Cu3F2Br4 (I4/mmm)

This crystal was derived from Mg3F2I4 (I4/mmm; itself a randomly generated crystal) by replacing I by Br, then replacing Mg by Cu.

How was it computed?
We optimised the atoms and lattice with plane-wave PBE in Quantum ESPRESSO, keeping the symmetry. For comparison we relaxed it with the machine-learned potential PET-MAD-S 1.6.

Computing times, on virtual CPUs of a shared server
Method | k-points | One run
PBE (Quantum ESPRESSO) | 5×5×5 | 2.2 min on 4 CPUs
r2SCAN (VASP) | 5×5×5 | not given
PET-MAD-S 1.6 | n/a | under 1 s on 1 CPU
One run is the wall time to compute the 9-atom cell from scratch, at fixed geometry with those k-points, plus any analysis of its bands, orbitals and charges, which differs between methods.

A machine-learned potential finds that this structure, once disturbed, distorts and gains at least 11 meV per atom. The density of states is a broadened average over interpolated bands, and can be 20% or more from the value at the Fermi level itself. The formation energy's elemental references include the Br2 molecule.

Where are the atoms?
data_Cu3F2Br4
_symmetry_space_group_name_H-M 'I4/mmm'
_symmetry_Int_Tables_number 139
_cell_length_a 7.376
_cell_length_b 7.376
_cell_length_c 7.748
_cell_angle_alpha 90
_cell_angle_beta 90
_cell_angle_gamma 90
loop_
_atom_site_label
_atom_site_fract_x
_atom_site_fract_y
_atom_site_fract_z
F1 0 0.5 0.25
Cu1 0 0 0.5
Cu2 0 0.5 0
Br1 0.2697 0.2697 0

What is known of its stability?
At 0 K, PET-MAD-S 1.6 finds it unstable, with imaginary vibration at the zone centre (down to 36i cm⁻¹).

What does the calculation predict?
Property | PBE | PET-MAD-S 1.6
Formation energy (eV/atom) | −0.708 | −0.846
Volume per atom (Å³) | 23.42 | 22.49
Bulk modulus (GPa) | n/a | 38
Density of states at E_F (states/eV per atom) | 0.66 | n/a

It has no band gap in PBE, and the states at the Fermi level are mainly Cu d and Br p.